Relaxed surfaces of Mn5B6 (Cmmm)

Miller indices refer to the conventional cell with roughly a = 2.9 Å, b = 20.3 Å, c = 3.0 Å. A slab's termination, or an adsorbate's site, needn't be the most stable one. Unless it was free, the lattice is the bulk crystal's, which may come from another functional.

A (010) slab with Cl added as an adsorbate (B30ClMn25, net moment 57.8 μB), relaxed in RPBE with the first 25 atoms held:
56
Lattice="-5.9471 2.9963 0 -2.9736 -5.9927 0 0 0 22.8806" pbc="T T F"
Mn -2.974 -4.494 5.841
Mn -5.947 -1.498 5.841
Mn -2.974 -1.498 5.841
Mn -5.947 1.498 5.841
Mn -2.974 1.498 5.841
B -7.434 -2.996 6.446
B -4.46 -2.996 6.446
B -1.487 -2.996 6.446
B -4.46 0 6.446
B -1.487 0 6.446
B -5.947 -2.996 7.495
B -2.974 -2.996 7.495
B -5.947 0 7.495
B -2.974 0 7.495
B 0 0 7.495
Mn -4.46 -4.494 8.063
Mn -7.434 -1.498 8.063
Mn -4.46 -1.498 8.063
Mn -1.487 -1.498 8.063
Mn -4.46 1.498 8.063
Mn -5.947 -2.996 9.712
Mn -2.974 -2.996 9.712
Mn -5.947 0 9.712
Mn -2.974 0 9.712
Mn 0 0 9.712
B -4.461 -4.492 10.256
B -7.433 -1.497 10.263
B -4.46 -1.498 10.263
B -1.488 -1.499 10.263
B -4.46 1.496 10.256
B -2.976 -4.489 11.227
B -5.944 -1.496 11.233
B -2.977 -1.501 11.233
B -5.945 1.492 11.227
B -2.974 1.498 11.223
Mn -7.432 -3.003 12.062
Mn -4.455 -3.002 12.087
Mn -1.487 -2.996 12.1
Mn -4.466 0.006 12.087
Mn -1.488 0.007 12.062
B -2.983 -4.473 12.967
B -5.933 -1.486 12.976
B -2.988 -1.51 12.976
B -5.937 1.477 12.967
B -2.974 1.498 12.961
B -7.435 -1.538 13.846
B -1.486 -1.458 13.846
B -4.455 -4.478 13.919
B -4.46 -1.498 13.931
B -4.466 1.482 13.919
Mn -5.959 -3.006 14.488
Mn -2.961 0.01 14.487
Mn 0 0 14.482
Mn -2.883 -2.99 14.658
Mn -6.037 -0.006 14.658
Cl -7.434 -0.002 16.669

A (010) slab with Cl added as an adsorbate (B30ClMn25, net moment 56.9 μB), relaxed in RPBE with the first 30 atoms held:
56
Lattice="-5.9471 2.9963 0 -2.9736 -5.9927 0 0 0 22.8806" pbc="T T F"
Mn -5.947 -2.996 5.864
Mn -2.974 -2.996 5.864
Mn -5.947 0 5.864
Mn -2.974 0 5.864
Mn 0 0 5.864
B -4.46 -4.494 6.453
B -7.434 -1.498 6.453
B -4.46 -1.498 6.453
B -1.487 -1.498 6.453
B -4.46 1.498 6.453
B -2.974 -4.494 7.404
B -5.947 -1.498 7.404
B -2.974 -1.498 7.404
B -5.947 1.498 7.404
B -2.974 1.498 7.404
Mn -7.434 -2.996 8.295
Mn -4.46 -2.996 8.295
Mn -1.487 -2.996 8.295
Mn -4.46 0 8.295
Mn -1.487 0 8.295
B -2.974 -4.494 9.142
B -5.947 -1.498 9.142
B -2.974 -1.498 9.142
B -5.947 1.498 9.142
B -2.974 1.498 9.142
B -4.46 -4.494 10.111
B -7.434 -1.498 10.111
B -4.46 -1.498 10.111
B -1.487 -1.498 10.111
B -4.46 1.498 10.111
Mn -5.947 -2.996 10.661
Mn -2.973 -2.993 10.658
Mn -5.943 0 10.666
Mn -2.978 0 10.666
Mn -5.947 2.993 10.658
Mn -4.461 -4.483 12.292
Mn -7.433 -1.511 12.292
Mn -4.448 -1.496 12.332
Mn -1.487 -1.498 12.317
Mn -4.472 1.495 12.332
B -5.947 -2.997 12.871
B -2.976 -2.988 12.875
B -5.943 0.005 12.888
B -2.978 -0.006 12.888
B -5.944 2.987 12.875
B -7.437 -3.002 13.928
B -4.457 -2.991 13.928
B -7.436 -0.033 13.861
B -4.46 0 13.939
B -1.485 0.032 13.861
Mn -5.935 -4.484 14.513
Mn -2.974 -4.495 14.49
Mn -5.959 -1.509 14.513
Mn -2.918 -1.495 14.639
Mn -6.003 1.495 14.639
Cl -1.487 -1.499 16.62

A (010) slab with Cl added as an adsorbate (B30ClMn25, net moment 57 μB), relaxed in RPBE with the first 30 atoms held:
56
Lattice="-5.9471 2.9963 0 -2.9736 -5.9927 0 0 0 22.8806" pbc="T T F"
Mn -5.947 -2.996 5.864
Mn -2.974 -2.996 5.864
Mn -5.947 0 5.864
Mn -2.974 0 5.864
Mn 0 0 5.864
B -4.46 -4.494 6.453
B -7.434 -1.498 6.453
B -4.46 -1.498 6.453
B -1.487 -1.498 6.453
B -4.46 1.498 6.453
B -2.974 -4.494 7.404
B -5.947 -1.498 7.404
B -2.974 -1.498 7.404
B -5.947 1.498 7.404
B -2.974 1.498 7.404
Mn -7.434 -2.996 8.295
Mn -4.46 -2.996 8.295
Mn -1.487 -2.996 8.295
Mn -4.46 0 8.295
Mn -1.487 0 8.295
B -2.974 -4.494 9.142
B -5.947 -1.498 9.142
B -2.974 -1.498 9.142
B -5.947 1.498 9.142
B -2.974 1.498 9.142
B -4.46 -4.494 10.111
B -7.434 -1.498 10.111
B -4.46 -1.498 10.111
B -1.487 -1.498 10.111
B -4.46 1.498 10.111
Mn -2.974 -5.991 10.661
Mn -5.947 -2.996 10.664
Mn -2.973 -2.998 10.661
Mn -5.949 -0.003 10.66
Mn -2.972 0.003 10.66
Mn -4.457 -4.496 12.327
Mn -7.438 -1.497 12.327
Mn -4.456 -1.497 12.302
Mn -1.487 -1.498 12.304
Mn -4.464 1.497 12.302
B -2.974 -5.983 12.888
B -5.947 -2.996 12.879
B -2.973 -3.006 12.888
B -5.943 -0.004 12.877
B -2.977 0.004 12.877
B -7.432 -3.001 13.91
B -4.462 -2.991 13.91
B -7.428 0.003 13.911
B -4.46 0 13.93
B -1.492 -0.003 13.911
Mn -5.953 -4.49 14.548
Mn -5.942 -1.502 14.548
Mn -2.969 -1.499 14.527
Mn -5.952 1.499 14.527
Mn -2.974 -4.494 14.628
Cl -2.974 -4.494 16.852
